Computed properties of CaVBr5Cl (P1)

This crystal was derived from CaMnCl6 (C2; itself a constructed crystal) by replacing 83.3% of the Cl by Br in an ordered pattern, then replacing Mn by V.

Method
The geometry is from r2SCAN+rVV10 (500 eV cutoff). Single-point runs followed with the hybrid HSE06. Values from rVV10 follow a separate relaxation.

Computing times, on virtual CPUs of a shared Intel Xeon server
Method | k-points | One run
r2SCAN+rVV10 | 5×5×4 | 3.7 min on 4 CPUs
rVV10 | 5×5×4 | 4.1 min on 2 CPUs
r2SCAN | 5×5×4 | 4.9 min on 2 CPUs
r2SCANh | 3×3×3 | 11 min on 2 CPUs
HSE06 | 3×3×3 | 6.4 min on 2 CPUs
PBEsol+DMFT (w2dynamics) | 6×6×6 | not given
One run is the wall time to compute the 8-atom cell from scratch, at fixed geometry with those k-points, plus any analysis of its bands, orbitals and charges, which differs between methods. DMFT's k-points and times are for primitive cells, which can have fewer atoms, and one run covers its bands and all the iterations of its loop.

The formation energy's elemental references include the Br2 molecule. Bulk CaVBr5Cl was computed with parallel spins. At its relaxed geometry under rVV10, the lower of two antiparallel starts ends within 15 meV per magnetic atom, so the true order is left open.

Structure
The crystal is triclinic (P1). Its primitive cell in POSCAR format:
CaVBr5Cl
1.0
3.343 -5.8708 -0.0621
3.3832 5.8954 0.043
-2.1951 0.05 5.9688
Br Cl Ca V
5 1 1 1
Direct
0.0452 0.4248 0.2585
0.5868 0.957 0.7538
0.7242 0.6977 0.2429
0.2839 0.2476 0.7421
0.8869 0.5527 0.7646
0.4576 0.1168 0.2202
0.0117 0.0112 0.0199
0.6651 0.3308 0.998

Stability
At 0 K, r2SCAN+rVV10 finds no imaginary vibration at the zone centre.

Properties
Property | Method and value
Band gap (eV) | r2SCAN+rVV10 gives 0.44, HSE06 gives 1.65, rVV10 gives 0.02
Formation energy (eV/atom) | r2SCAN+rVV10 gives −1.690, rVV10 gives −1.557
Spin moment per atom (μB) | r2SCAN+rVV10 gives 0.12, HSE06 gives 0.12, rVV10 gives 0.12
Volume per atom (Å³) | r2SCAN+rVV10 gives 29.49, rVV10 gives 29.41

In r2SCAN+rVV10 the valence edge is mainly V d and Br p; the conduction edge is mainly V d. Dynamical mean-field theory (PBEsol+DMFT in w2dynamics; U = 5.8 eV and J = 0.64 eV on V d; a static U of 3 eV on Br p and 4 eV on Cl p) describes the paramagnet at 600 K. Such results depend on U and J, and some true Mott insulators stay metals. The paramagnet is a bad metal, in which d electrons of V scatter too strongly to form quasiparticles, so it has no mass enhancement. It has unscreened d moments of up to 1.1 μB.